Relaxed structures from a DFT study of the etch step HCl(g) → Cl (on 1 Hf) + H (on 1 O) (HCl splitting its H-Cl bond, starting over Hf and O) on bare monoclinic HfO2(-111)

They can include metastable forms and reference structures, such as a clean host or a free molecule. Learned potentials proposed many of the starting structures, and made any amorphous part.

A slab (ClHHf36O72), relaxed in r2SCAN+rVV10 with the first 36 atoms held:
110
Lattice="11.8704 0 0 -4.9449 11.0328 0 0 0 25" pbc="T T F"
O 7.925 3.174 6
O 2.319 6.852 6
O -3.286 10.529 6
O 10.59 0.415 6.448
O 4.985 4.093 6.448
O -0.62 7.771 6.448
O 4.385 0.5 6.553
O -1.22 4.177 6.553
O 5.045 7.855 6.553
O 8.164 0.628 6.949
Hf 9.442 2.306 6.904
O 2.559 4.306 6.949
Hf 3.837 5.984 6.904
O -3.046 7.983 6.949
Hf -1.768 9.662 6.904
O 1.771 1.988 7.136
O 8.036 5.665 7.136
O 2.431 9.343 7.136
Hf 3.791 2.556 7.16
Hf -1.815 6.234 7.16
Hf 4.451 9.911 7.16
Hf 6.25 0.095 7.445
Hf 0.579 0.316 7.425
Hf 0.645 3.773 7.445
Hf 6.844 3.994 7.425
Hf 6.91 7.45 7.445
Hf 1.239 7.671 7.425
O 5.826 2.099 7.943
O 0.221 5.776 7.943
O 6.486 9.454 7.943
O -0.571 2.208 8.154
O 5.695 5.886 8.154
O 0.089 9.564 8.154
O 8.513 3.061 8.492
O 2.908 6.738 8.492
O -2.697 10.416 8.492
O 3.731 2.905 9.132
O -1.865 6.58 9.122
O 4.402 10.259 9.13
O 6.642 0.185 9.496
O 1.035 3.846 9.501
O 7.296 7.544 9.494
O 0.237 0.275 9.728
O 6.486 3.944 9.732
O 0.884 7.623 9.739
Hf 5.482 2.029 10.024
Hf -0.1 5.7 10.039
Hf 6.143 9.378 10.03
O 4.212 0.428 10.164
O -1.385 4.1 10.189
O 4.868 7.793 10.187
Hf -0.297 2.244 10.275
Hf 5.976 5.936 10.288
Hf 0.386 9.599 10.284
Hf 8.532 3.547 10.485
Hf 2.921 7.209 10.517
Hf -2.659 10.882 10.474
O 9.643 1.676 10.573
O 4.05 5.352 10.583
O -1.553 9.025 10.609
Hf 8.372 0.081 10.742
Hf -2.841 7.426 10.728
Hf 2.764 3.795 10.76
O 8.015 5.52 11.035
O 2.438 9.198 11.044
O 1.77 1.834 11.061
O 7.223 1.929 11.278
O 1.624 5.597 11.274
O -3.981 9.289 11.272
O 4.496 2.862 11.634
O -1.153 6.489 11.617
O 5.2 10.262 11.637
O -0.246 2.697 12.321
O 6.027 6.482 12.286
O 0.455 10.183 12.266
O 8.878 3.57 12.587
O 3.248 7.254 12.634
O -2.368 10.956 12.603
O 8.061 0.023 12.836
O -3.164 7.379 12.825
O 2.393 3.687 12.86
Hf 1.522 1.731 13.219
Hf 7.63 2.007 13.326
Hf 7.65 5.508 13.343
O 0.797 7.517 13.263
Hf 2.094 9.12 13.343
Hf -3.592 9.37 13.322
Hf 2.044 5.725 13.447
Hf 4.508 3.223 13.588
O 6.529 3.794 13.554
Hf -1.127 6.924 13.566
Hf 5.16 10.604 13.601
O 0.259 0.169 13.654
Hf -1.264 3.537 13.803
O 5.75 1.48 13.915
O 0.092 5.158 13.864
Hf 5.047 7.163 13.915
O 6.391 8.863 13.853
Hf -0.484 10.827 13.877
O 4.076 5.18 13.996
O 9.514 1.669 14.233
O -1.719 8.977 14.193
O 3.27 1.681 14.323
O -2.343 5.349 14.289
O 3.981 9.098 14.274
O 6.609 6.301 14.784
O 0.987 9.899 14.769
O 0.37 2.613 14.863
H 0.846 3.113 15.532
Cl 2.42 6.773 15.705
